Relaxed structures from a DFT study of a free-standing 0.76 nm diameter [110] nanowire of Al (Fm-3m); 8 atoms per repeat

They can include metastable forms, forms that only their symmetry keeps from distorting, and reference structures, such as a clean host or a free molecule. Many lattices were held, and may come from another functional.

A wire (8 Al atoms), relaxed in PBEsol:
8
Lattice="2.8202 0 0 0 18 0 0 -9 15.5885" pbc="T F F"
Al 1.41 3.189 5.169
Al 0 5.665 5.28
Al 1.41 1.588 7.433
Al 0 4.102 7.513
Al 1.41 6.609 7.529
Al 0 2.518 9.731
Al 0 7.376 9.828
Al 1.41 4.953 9.871

A wire (8 Al atoms, spin-polarized), relaxed in r2SCAN:
8
Lattice="2.8202 0 0 0 18 0 0 -9 15.5885" pbc="T F F"
Al 1.41 3.181 5.199
Al 0 5.653 5.304
Al 1.41 1.613 7.416
Al 0 4.097 7.509
Al 1.41 6.575 7.558
Al 0 2.537 9.711
Al 1.41 4.969 9.829
Al 0 7.376 9.828
